Relaxed surfaces of PdPtBi2 (P-3m1)

Miller indices refer to the conventional cell with roughly a = 4.3 Å, c = 5.6 Å. A slab's termination, or an adsorbate's site, needn't be the most stable one. Unless it was free, the lattice is the bulk crystal's, which may come from another functional.

A (11-20) slab with S added as an adsorbate (Bi8Pd4Pt4S), relaxed in RPBE with the first 8 atoms held:
17
Lattice="5.7071 0 0 0 7.6435 0 0 0 21.0795" pbc="T T F"
Bi 4.215 2.415 5.963
Bi 1.492 5.229 5.963
Pd 0 0 6.272
Pt 2.854 0 6.333
Pd 0 3.822 7.996
Pt 2.854 3.822 8.048
Bi 1.432 1.316 8.303
Bi 4.275 6.328 8.303
Bi 1.455 5.122 10.261
Bi 4.228 2.546 10.387
Pt 2.882 7.614 10.531
Pd 0.005 0.013 10.559
Pt 2.831 3.929 12.433
Pd 5.652 3.895 12.432
Bi 1.513 1.358 12.596
Bi 4.276 6.411 12.773
S 1.409 5.101 13.862

A (11-20) slab with S added as an adsorbate (Bi8Pd4Pt4S), relaxed in RPBE with the first 8 atoms held:
17
Lattice="5.7071 0 0 0 7.6435 0 0 0 21.0795" pbc="T T F"
Bi 4.215 2.415 5.963
Bi 1.492 5.229 5.963
Pd 0 0 6.272
Pt 2.854 0 6.333
Pd 0 3.822 7.996
Pt 2.854 3.822 8.048
Bi 1.432 1.316 8.303
Bi 4.275 6.328 8.303
Bi 4.237 2.558 10.308
Bi 1.473 5.062 10.304
Pt 2.858 7.63 10.47
Pd 5.7 7.612 10.49
Pd 0.05 3.68 12.426
Pt 2.797 3.667 12.437
Bi 1.435 1.251 12.651
Bi 4.264 7.349 12.941
S 4.224 4.841 13.77
